Relaxed structures from a DFT study of the aqueous cleavage of the Sn-O bond of Sn(OH)3-OIn(OH)2(H2O) (a cluster model of an oxide of In, Ga, Zn or Sn, such as IGZO or ITO) by acid hydrolysis with H3O⁺; 3 further explicit waters

They can include metastable forms and fragments. Learned potentials proposed many of the starting structures.

The reactants' complex (16 H, 1 In, 11 O and 1 Sn atoms, charge +1, singlet), relaxed in B3LYP-D4 in a continuum of water:
29
pbc="F F F"
O -2.218 2.55 -2.644
In -1.294 1.165 -1.484
O 0.339 0.576 -2.903
O -2.701 1.518 0.205
O 0.239 1.236 -0.01
Sn 1.391 -0.436 0.632
O 2.02 -0.583 -1.321
O 0.608 -0.349 2.52
O -0.061 -1.842 0.202
O 2.658 -2.269 1.127
O 2.996 0.654 1.213
O -2.001 0.282 2.403
O -1.79 -0.949 -1.415
H -1.798 2.568 -3.518
H 1.062 0.106 -2.353
H -2.438 1.037 1.057
H -3.622 1.274 0.016
H 2.181 -1.505 -1.576
H 1.134 0.229 3.096
H -0.508 -2.138 1.011
H 2.164 -3.039 1.459
H -0.032 1.774 0.752
H 3.37 -2.105 1.77
H 3.584 0.813 0.458
H 0.765 1.337 -3.331
H -2.225 0.796 3.194
H -1.024 0.085 2.48
H -1.694 -1.393 -2.274
H -1.107 -1.392 -0.767

The products' complex (16 H, 1 In, 11 O and 1 Sn atoms, charge +1, singlet), relaxed in B3LYP-D4 in a continuum of water:
29
pbc="F F F"
O 0.554 -1.438 -3.842
In 0.416 -0.694 -1.956
O 0.517 1.459 -1.723
O 2.509 -0.611 -1.259
O 0.094 -2.17 -0.39
Sn -1.16 0.744 1.651
O -0.043 2.141 0.659
O -2.182 1.528 3.179
O -1.451 -1.273 1.44
O 0.545 0.302 2.687
O -2.54 0.946 0.129
O 2.736 0.331 1.145
O -1.771 -0.405 -1.932
H 1.484 -1.594 -4.068
H 0.293 1.765 -0.761
H 2.595 -0.271 -0.302
H 2.945 -1.479 -1.278
H 0.795 2.317 1.117
H -3.073 1.796 2.9
H -2.348 -1.463 1.119
H 3.458 -0.081 1.643
H -0.524 -1.844 0.366
H 0.445 -0.51 3.21
H -2.658 1.876 -0.125
H -0.106 1.923 -2.308
H 0.92 -2.463 0.03
H 1.93 0.272 1.734
H -2.105 0.132 -1.126
H -2.272 -1.237 -1.938
